Relaxed surfaces of NbO2 (I41/a)

Miller indices refer to the conventional cell with roughly a = 13.7 Å, c = 6.0 Å. A slab's termination, or an adsorbate's site, needn't be the most stable one. Unless it was free, the lattice is the bulk crystal's, which may come from another functional.

A (100) slab (32 Nb and 64 O atoms), relaxed in r2SCAN+rVV10:
96
Lattice="5.983 0 0 0 13.6926 0 0 0 28.1278" pbc="T T F"
O 2.946 1.727 7.504
O 5.896 1.722 7.506
O 0.087 8.568 7.506
O 3.037 8.574 7.504
Nb 1.403 1.594 8.606
Nb 4.58 8.441 8.606
Nb 4.383 1.876 8.729
O 1.478 3.708 8.702
O 4.513 3.861 8.723
O 4.497 6.452 8.736
O 1.476 6.603 8.737
Nb 1.6 8.723 8.729
O 4.505 10.554 8.702
O 1.47 10.708 8.723
O 1.486 13.298 8.736
O 4.507 13.449 8.737
Nb 2.851 5.152 9.067
Nb 3.131 11.998 9.067
Nb 0.136 5.155 9.218
Nb 5.847 12.002 9.218
O 2.948 1.731 10.145
O 5.959 1.752 10.114
O 0.024 8.599 10.114
O 3.035 8.578 10.145
O 3.026 5.121 10.919
O 2.957 11.968 10.919
O 0.024 5.131 11.044
O 5.959 11.977 11.044
Nb 0.162 1.711 12.11
Nb 5.821 8.558 12.11
O 1.449 0.167 12.249
O 4.491 0.338 12.223
O 4.489 3.078 12.232
O 4.534 7.014 12.249
O 1.492 7.184 12.223
O 1.494 9.924 12.232
Nb 2.851 1.707 12.269
O 1.461 3.262 12.274
Nb 3.132 8.553 12.269
O 4.522 10.108 12.274
Nb 4.365 5.016 12.51
Nb 1.682 5.245 12.512
Nb 1.618 11.862 12.51
Nb 4.301 12.091 12.512
O 0.031 5.141 13.874
O 5.952 11.987 13.874
O 3.043 5.116 14.021
O 2.94 11.962 14.021
O 5.931 1.731 14.106
O 0.052 8.577 14.106
O 2.961 1.705 14.254
O 3.022 8.552 14.254
Nb 1.31 1.602 15.616
Nb 4.61 1.83 15.617
Nb 4.673 8.448 15.616
Nb 1.373 8.677 15.617
O 1.531 3.585 15.854
O 4.485 3.769 15.896
Nb 0.14 5.14 15.858
O 4.484 6.509 15.904
O 1.542 6.679 15.879
O 4.452 10.431 15.854
O 1.498 10.615 15.896
Nb 5.843 11.986 15.858
O 1.499 13.355 15.904
O 4.441 13.525 15.879
Nb 2.829 5.135 16.018
Nb 3.154 11.981 16.018
O 2.968 1.716 17.083
O 3.015 8.562 17.083
O 5.948 1.725 17.209
O 0.035 8.571 17.209
O 0.043 5.115 17.983
O 3.016 5.094 18.014
O 2.967 11.94 18.014
O 5.94 11.961 17.983
Nb 2.855 1.691 18.91
Nb 3.128 8.537 18.91
Nb 0.14 1.695 19.061
Nb 5.843 8.541 19.061
O 1.515 0.243 19.391
O 4.478 0.394 19.392
O 4.462 2.985 19.404
O 1.514 3.138 19.426
Nb 4.592 4.97 19.398
O 4.468 7.09 19.391
O 1.505 7.24 19.392
O 1.521 9.831 19.404
O 4.469 9.985 19.426
Nb 1.391 11.816 19.398
Nb 1.588 5.252 19.522
Nb 4.395 12.098 19.522
O 0.046 5.119 20.624
O 3.079 5.124 20.622
O 2.904 11.971 20.622
O 5.937 11.965 20.624

A (100) slab (32 Nb and 64 O atoms), relaxed in r2SCAN+rVV10:
96
Lattice="5.983 0 0 0 13.6926 0 0 0 28.1267" pbc="T T F"
O 3.019 5.127 7.519
O 5.982 5.124 7.506
O 0.001 11.971 7.506
O 2.964 11.974 7.519
Nb 1.505 5.261 8.631
Nb 4.478 12.107 8.631
O 1.48 0.25 8.736
O 4.501 0.4 8.747
O 4.497 2.984 8.725
O 1.478 3.142 8.709
Nb 4.516 4.97 8.713
O 4.503 7.096 8.736
O 1.482 7.246 8.747
O 1.486 9.831 8.725
O 4.505 9.988 8.709
Nb 1.467 11.816 8.713
Nb 2.845 1.696 9.076
Nb 3.138 8.542 9.076
Nb 0.136 1.698 9.222
Nb 5.847 8.545 9.222
O 0.009 5.117 10.141
O 2.988 5.099 10.128
O 2.995 11.945 10.128
O 5.974 11.963 10.141
O 3.02 1.728 10.929
O 2.963 8.574 10.929
O 0.021 1.717 11.052
O 5.962 8.564 11.052
Nb 2.801 5.144 12.125
Nb 3.182 11.99 12.125
O 4.488 3.77 12.233
Nb 0.124 5.141 12.244
O 4.476 6.517 12.235
O 1.495 10.616 12.233
Nb 5.859 11.988 12.244
O 1.507 13.363 12.235
O 1.441 3.59 12.292
O 1.447 6.685 12.263
O 4.542 10.437 12.292
O 4.536 13.531 12.263
Nb 1.661 1.604 12.519
Nb 4.37 1.843 12.515
Nb 4.322 8.45 12.519
Nb 1.613 8.689 12.515
O 0.018 1.705 13.865
O 5.965 8.551 13.865
O 3.044 1.742 14.024
O 2.939 8.588 14.024
O 3.044 5.104 14.103
O 2.939 11.95 14.103
O 0.018 5.141 14.262
O 5.965 11.988 14.262
Nb 4.37 5.003 15.612
Nb 1.661 5.243 15.607
Nb 1.613 11.849 15.612
Nb 4.322 12.089 15.607
O 1.441 3.256 15.835
O 4.542 10.102 15.835
O 1.447 0.162 15.863
O 4.476 0.329 15.891
Nb 0.124 1.705 15.883
O 4.488 3.077 15.894
O 4.536 7.008 15.863
O 1.507 7.175 15.891
Nb 5.859 8.551 15.883
O 1.495 9.923 15.894
Nb 2.801 1.703 16.001
Nb 3.182 8.549 16.001
O 0.021 5.129 17.075
O 5.962 11.975 17.075
O 3.02 5.118 17.198
O 2.963 11.965 17.198
O 0.009 1.729 17.986
O 2.988 1.748 17.999
O 2.995 8.594 17.999
O 5.974 8.576 17.986
Nb 0.136 5.148 18.905
Nb 5.847 11.994 18.905
Nb 2.845 5.15 19.051
Nb 3.138 11.997 19.051
Nb 4.516 1.876 19.413
O 1.478 3.704 19.418
O 4.497 3.862 19.402
O 4.501 6.447 19.38
O 1.48 6.597 19.391
Nb 1.467 8.723 19.413
O 4.505 10.551 19.418
O 1.486 10.708 19.402
O 1.482 13.293 19.38
O 4.503 13.443 19.391
Nb 1.505 1.585 19.496
Nb 4.478 8.431 19.496
O 3.019 1.719 20.608
O 5.982 1.722 20.621
O 0.001 8.568 20.621
O 2.964 8.565 20.608

A (110) slab (32 Nb and 64 O atoms), relaxed in r2SCAN+rVV10 with the first 56 atoms held:
96
Lattice="5.983 0 0 2.9915 9.6821 0 0 0 33.9078" pbc="T T F"
O 2.969 6.298 11.846
O 3 1.443 11.876
O 5.941 1.333 11.987
O 6.049 6.182 11.995
O 4.445 3.752 12.231
O 4.422 8.585 12.239
O 1.505 3.863 12.34
O 7.501 8.734 12.354
Nb 2.817 0.092 13.229
Nb 3.149 4.942 13.202
Nb 5.809 4.749 13.407
Nb 3.149 9.581 13.434
O 4.496 0.978 14.296
O 7.501 5.789 14.282
O 1.453 1.089 14.406
O 4.422 5.938 14.397
O 2.949 3.508 14.649
O 6.049 8.341 14.642
O 5.992 3.398 14.761
O 2.969 8.225 14.791
Nb 4.313 2.332 15.647
Nb 7.321 7.145 15.638
Nb 1.654 2.537 15.84
Nb 4.661 7.351 15.831
O 6.005 1.457 16.687
O 2.983 6.284 16.717
O 2.926 1.341 16.836
O 6.025 6.174 16.828
O 4.553 3.744 17.08
O 7.521 8.593 17.072
O 1.474 3.893 17.196
O 4.478 8.704 17.181
Nb 5.825 0.101 18.043
Nb 3.166 4.933 18.07
Nb 6.157 9.59 18.248
Nb 5.825 4.74 18.276
O 1.474 0.948 19.123
O 7.47 5.819 19.137
O 4.553 1.097 19.239
O 4.53 5.931 19.247
O 2.926 3.5 19.483
O 3.034 8.349 19.491
O 6.005 3.384 19.632
O 5.974 8.24 19.602
Nb 1.654 2.304 20.479
Nb 7.653 7.173 20.488
Nb 4.313 2.509 20.672
Nb 4.329 7.378 20.681
O 5.961 6.298 21.528
O 5.992 1.443 21.558
O 2.949 1.333 21.669
O 3.057 6.182 21.677
O 1.453 3.752 21.913
O 7.413 8.585 21.921
O 4.496 3.863 22.023
O 4.509 8.734 22.037
O 1.441 4.537 7.448
O 4.389 9.476 7.369
O 4.547 4.4 7.543
O 7.553 9.279 7.462
Nb 2.978 0.022 8.35
Nb 2.978 4.761 8.509
Nb 6.009 5.198 8.747
Nb 6.006 0.278 8.794
O 4.33 1.332 9.155
O 4.307 6.18 9.177
O 1.718 1.237 9.397
O 7.713 6.11 9.383
O 5.973 8.427 9.732
O 2.973 3.532 9.901
O 5.969 3.738 9.883
O 2.988 8.53 9.926
Nb 4.673 2.384 10.832
Nb 4.679 7.226 10.845
Nb 1.31 2.487 10.964
Nb 7.301 7.36 10.954
Nb 5.794 0.071 22.941
Nb 6.158 4.928 22.927
Nb 2.796 4.809 23.048
Nb 6.167 9.65 23.082
O 1.489 1.263 23.978
O 4.478 5.951 23.993
O 7.472 6.163 24.007
O 4.501 1.162 24.175
O 5.757 3.672 24.506
O 3.237 8.502 24.485
O 3.136 3.753 24.716
O 5.806 8.603 24.765
Nb 1.462 2.701 25.101
Nb 7.511 7.614 25.157
Nb 4.483 7.169 25.393
Nb 4.498 2.455 25.541
O 6.051 6.769 26.339
O 2.914 2.056 26.441
O 6.074 2.207 26.526
O 2.94 6.98 26.46

A (110) slab (32 Nb and 64 O atoms), relaxed in r2SCAN+rVV10:
96
Lattice="5.983 0 0 2.9915 9.6821 0 0 0 36.3232" pbc="T T F"
O 6.002 7.477 7.235
O 2.963 8.19 7.589
Nb 4.574 7.578 8.518
Nb 7.373 7.635 8.591
O 2.958 6.456 9.353
O 5.951 6.553 9.653
O 4.456 9.209 9.656
O 7.448 9.201 9.796
O 1.362 4.103 9.987
O 4.563 4.119 9.981
Nb 2.957 4.835 10.56
Nb 2.843 0.109 11.052
Nb 3.07 9.645 11.123
Nb 5.936 5.085 11.186
O 4.494 1.154 11.789
O 1.396 1.33 11.77
O 4.248 5.904 11.829
O 7.649 5.878 11.792
O 2.968 3.566 12.21
O 5.956 8.358 12.189
O 2.978 8.28 12.317
O 5.929 3.608 12.428
Nb 4.283 2.498 13.295
Nb 7.246 7.109 13.286
Nb 1.623 2.648 13.428
Nb 4.657 7.17 13.365
O 6.007 1.452 14.165
O 2.899 1.366 14.337
O 2.941 6.235 14.325
O 6.028 6.131 14.517
O 7.442 8.662 14.555
O 4.521 8.676 14.698
O 4.571 3.747 14.764
O 1.466 3.906 14.828
Nb 5.85 0.077 15.523
Nb 3.154 4.945 15.74
Nb 6.125 9.617 15.787
Nb 5.828 4.767 15.96
O 1.445 0.93 16.638
O 4.616 1.116 16.721
O 7.491 5.825 16.807
O 4.503 5.964 16.89
O 3.001 8.374 17.036
O 2.909 3.448 17.061
O 6.037 3.354 17.241
O 5.986 8.297 17.179
Nb 1.666 2.236 18.054
Nb 7.645 7.253 18.118
Nb 4.321 2.43 18.205
Nb 4.317 7.446 18.269
O 5.98 1.385 19.144
O 5.929 6.328 19.082
O 2.982 1.308 19.288
O 3.074 6.234 19.262
O 1.48 3.718 19.433
O 4.475 3.857 19.516
O 7.35 8.566 19.603
O 4.538 8.752 19.685
Nb 6.138 4.916 20.363
Nb 5.841 0.065 20.536
Nb 2.829 4.737 20.583
Nb 6.116 9.605 20.8
O 4.517 5.776 21.495
O 1.462 1.006 21.625
O 7.395 5.935 21.559
O 4.524 1.02 21.768
O 5.938 3.551 21.807
O 3.042 3.448 21.998
O 3.084 8.316 21.986
O 5.959 8.23 22.158
Nb 4.36 7.035 22.895
Nb 1.326 2.513 22.958
Nb 4.72 2.573 23.037
Nb 7.683 7.184 23.028
O 6.037 6.074 23.895
O 3.005 1.403 24.006
O 6.01 1.324 24.134
O 3.015 6.116 24.113
O 1.735 3.778 24.494
O 4.317 3.804 24.531
O 7.472 8.528 24.534
O 4.587 8.353 24.553
Nb 6.03 4.597 25.137
Nb 2.913 0.037 25.2
Nb 3.14 9.573 25.272
Nb 3.026 4.847 25.763
O 4.621 5.579 26.336
O 7.403 5.563 26.342
O 4.518 0.481 26.527
O 1.527 0.473 26.667
O 6.015 3.129 26.67
O 3.025 3.226 26.97
Nb 4.593 2.047 27.732
Nb 1.409 2.104 27.805
O 3.02 1.493 28.734
O 5.964 2.205 29.088

A (100) slab (48 Nb and 96 O atoms), relaxed in r2SCAN+rVV10 with the first 56 atoms held:
144
Lattice="5.983 0 0 0 13.6926 0 0 0 34.9741" pbc="T T F"
O 5.974 5.135 13.735
O 0.009 11.981 13.735
O 3.034 5.136 13.891
O 2.949 11.983 13.891
O 5.941 1.71 14.236
O 0.042 8.556 14.236
O 3 1.712 14.393
O 2.983 8.558 14.393
Nb 0.174 5.137 15.648
Nb 5.809 11.983 15.648
Nb 1.322 1.584 15.773
Nb 4.645 1.865 15.765
O 1.561 3.596 15.788
O 4.465 3.783 15.764
O 4.478 6.518 15.776
O 1.538 6.674 15.774
Nb 4.661 8.43 15.773
Nb 1.338 8.711 15.765
O 4.422 10.442 15.788
O 1.518 10.629 15.764
O 1.505 13.364 15.776
O 4.445 13.52 15.774
Nb 2.834 5.146 15.929
Nb 3.149 11.992 15.929
O 3.014 1.7 17.127
O 2.969 8.546 17.127
O 5.917 1.724 17.314
O 0.066 8.57 17.314
O 5.917 5.122 17.66
O 0.066 11.969 17.66
O 3.014 5.146 17.847
O 2.969 11.992 17.847
Nb 2.834 1.701 19.045
Nb 3.149 8.547 19.045
O 1.538 0.172 19.2
O 4.478 0.329 19.199
O 4.465 3.063 19.21
O 1.561 3.25 19.186
Nb 4.645 4.981 19.209
Nb 1.322 5.263 19.201
O 4.445 7.019 19.2
O 1.505 7.175 19.199
O 1.518 9.91 19.21
O 4.422 10.096 19.186
Nb 1.338 11.828 19.209
Nb 4.661 12.109 19.201
Nb 0.174 1.709 19.326
Nb 5.809 8.556 19.326
O 3 5.135 20.582
O 2.983 11.981 20.582
O 5.941 5.136 20.738
O 0.042 11.983 20.738
O 3.034 1.71 21.083
O 2.949 8.556 21.083
O 5.974 1.712 21.239
O 0.009 8.558 21.239
O 2.953 1.722 7.573
O 5.887 1.72 7.576
O 0.096 8.567 7.576
O 3.03 8.568 7.573
Nb 1.394 1.59 8.659
O 1.465 3.696 8.67
O 4.508 3.852 8.714
O 4.494 6.442 8.703
O 1.466 6.613 8.727
Nb 4.589 8.437 8.659
O 4.518 10.542 8.67
O 1.475 10.698 8.714
O 1.489 13.288 8.703
O 4.517 13.46 8.727
Nb 4.366 1.87 8.824
Nb 1.617 8.716 8.824
Nb 2.838 5.148 8.974
Nb 3.145 11.994 8.974
Nb 0.128 5.151 9.159
Nb 5.855 11.997 9.159
O 2.943 1.729 10.205
O 5.976 1.74 10.188
O 0.007 8.586 10.188
O 3.04 8.575 10.205
O 2.995 5.115 10.831
O 2.988 11.962 10.831
O 0.015 5.128 10.985
O 5.968 11.974 10.985
O 1.458 0.171 12.245
Nb 0.166 1.704 12.221
O 4.525 7.017 12.245
Nb 5.816 8.55 12.221
O 4.496 0.353 12.265
O 4.496 3.056 12.265
O 1.455 3.251 12.286
O 1.487 7.199 12.265
O 1.487 9.902 12.265
O 4.528 10.097 12.286
Nb 2.859 1.707 12.446
Nb 4.328 5.01 12.393
Nb 1.673 5.245 12.414
Nb 3.124 8.553 12.446
Nb 1.655 11.856 12.393
Nb 4.31 12.091 12.414
Nb 2.859 5.139 22.528
Nb 3.124 11.985 22.528
Nb 1.673 1.601 22.561
Nb 4.328 1.837 22.581
Nb 4.31 8.447 22.561
Nb 1.655 8.683 22.581
O 1.455 3.596 22.688
O 4.496 3.79 22.709
O 4.496 6.493 22.709
O 1.458 6.676 22.729
O 4.528 10.442 22.688
O 1.487 10.637 22.709
O 1.487 13.34 22.709
O 4.525 13.522 22.729
Nb 0.166 5.142 22.753
Nb 5.816 11.988 22.753
O 0.015 1.718 23.989
O 5.968 8.565 23.989
O 2.995 1.731 24.144
O 2.988 8.577 24.144
O 2.943 5.118 24.77
O 5.976 5.106 24.786
O 0.007 11.953 24.786
O 3.04 11.964 24.77
Nb 0.128 1.696 25.815
Nb 5.855 8.542 25.815
Nb 2.838 1.698 26
Nb 3.145 8.545 26
Nb 4.366 4.977 26.15
Nb 1.617 11.823 26.15
O 1.466 0.233 26.247
O 4.517 7.079 26.247
O 4.494 0.405 26.271
O 4.508 2.995 26.26
O 1.465 3.15 26.304
Nb 1.394 5.256 26.315
O 1.489 7.251 26.271
O 1.475 9.841 26.26
O 4.518 9.997 26.304
Nb 4.589 12.102 26.315
O 2.953 5.125 27.401
O 5.887 5.126 27.399
O 0.096 11.972 27.399
O 3.03 11.971 27.401

A (100) slab (48 Nb and 96 O atoms), relaxed in r2SCAN+rVV10 with the first 56 atoms held:
144
Lattice="5.983 0 0 0 13.6926 0 0 0 34.973" pbc="T T F"
O 5.961 1.7 13.704
O 0.022 8.546 13.704
O 3.057 1.724 13.89
O 2.926 8.57 13.89
O 3.057 5.122 14.236
O 2.926 11.969 14.236
O 5.961 5.146 14.423
O 0.022 11.992 14.423
Nb 0.158 1.701 15.622
Nb 5.825 8.547 15.622
O 1.453 0.172 15.776
O 4.496 0.329 15.775
O 4.509 3.063 15.786
O 1.43 3.25 15.762
Nb 4.329 4.981 15.786
Nb 1.67 5.263 15.777
O 4.53 7.019 15.776
O 1.487 7.175 15.775
O 1.474 9.91 15.786
O 4.553 10.096 15.762
Nb 1.654 11.828 15.786
Nb 4.313 12.109 15.777
Nb 2.817 1.709 15.903
Nb 3.166 8.556 15.903
O 5.974 5.135 17.158
O 0.009 11.981 17.158
O 3.034 5.136 17.314
O 2.949 11.983 17.314
O 5.941 1.71 17.659
O 0.042 8.556 17.659
O 3 1.712 17.815
O 2.983 8.558 17.815
Nb 0.174 5.137 19.07
Nb 5.809 11.983 19.07
Nb 1.322 1.584 19.196
Nb 4.645 1.865 19.187
O 1.561 3.596 19.211
O 4.465 3.783 19.187
O 4.478 6.518 19.198
O 1.538 6.674 19.197
Nb 4.661 8.43 19.196
Nb 1.338 8.711 19.187
O 4.422 10.442 19.211
O 1.518 10.629 19.187
O 1.505 13.364 19.198
O 4.445 13.52 19.197
Nb 2.834 5.146 19.351
Nb 3.149 11.992 19.351
O 3.014 1.7 20.55
O 2.969 8.546 20.55
O 5.917 1.724 20.737
O 0.066 8.57 20.737
O 5.917 5.122 21.083
O 0.066 11.969 21.083
O 3.014 5.146 21.269
O 2.969 11.992 21.269
O 0.01 5.132 7.584
O 3.054 5.138 7.602
O 2.929 11.985 7.602
O 5.973 11.979 7.584
O 1.476 0.244 8.717
O 4.504 0.414 8.712
O 4.483 2.999 8.718
O 1.468 3.161 8.671
Nb 1.546 5.268 8.686
O 4.507 7.091 8.717
O 1.479 7.26 8.712
O 1.5 9.845 8.718
O 4.515 10.007 8.671
Nb 4.437 12.115 8.686
Nb 4.571 4.981 8.83
Nb 1.412 11.827 8.83
Nb 2.831 1.702 8.963
Nb 3.151 8.549 8.963
Nb 0.13 1.709 9.152
Nb 5.853 8.555 9.152
O 0.022 5.13 10.207
O 2.973 5.108 10.217
O 3.01 11.955 10.217
O 5.961 11.976 10.207
O 2.983 1.734 10.828
O 3 8.58 10.828
O 0.024 1.723 10.98
O 5.959 8.57 10.98
O 1.411 3.603 12.316
O 4.501 3.792 12.26
Nb 2.809 5.148 12.252
O 4.485 6.504 12.282
O 1.422 6.678 12.255
O 4.572 10.449 12.316
O 1.482 10.638 12.26
Nb 3.174 11.994 12.252
O 1.498 13.35 12.282
O 4.561 13.525 12.255
Nb 1.666 1.609 12.409
Nb 4.334 1.846 12.375
Nb 4.317 8.455 12.409
Nb 1.649 8.692 12.375
Nb 0.12 5.147 12.463
Nb 5.863 11.994 12.463
Nb 2.872 1.699 22.51
Nb 3.111 8.545 22.51
Nb 4.641 5.001 22.598
Nb 1.326 5.238 22.564
Nb 1.342 11.847 22.598
Nb 4.657 12.084 22.564
O 1.57 0.168 22.718
O 4.49 0.342 22.691
Nb 0.183 1.698 22.721
O 4.474 3.054 22.713
O 1.581 3.244 22.657
O 4.413 7.014 22.718
O 1.493 7.189 22.691
Nb 5.8 8.545 22.721
O 1.509 9.901 22.713
O 4.402 10.09 22.657
O 2.967 5.123 23.993
O 3.016 11.969 23.993
O 0.009 5.113 24.145
O 5.974 11.959 24.145
O 0.019 1.738 24.756
O 2.97 1.717 24.766
O 3.013 8.563 24.766
O 5.964 8.584 24.756
Nb 2.862 5.137 25.821
Nb 3.121 11.984 25.821
Nb 0.16 5.144 26.01
Nb 5.823 11.99 26.01
Nb 4.403 1.865 26.143
Nb 1.58 8.711 26.143
Nb 1.446 1.578 26.287
O 1.524 3.685 26.302
O 4.492 3.847 26.255
O 4.471 6.432 26.261
O 1.515 6.602 26.256
Nb 4.537 8.424 26.287
O 4.459 10.531 26.302
O 1.491 10.694 26.255
O 1.512 13.279 26.261
O 4.468 13.448 26.256
O 2.981 1.714 27.389
O 5.921 1.708 27.371
O 0.062 8.554 27.371
O 3.002 8.56 27.389
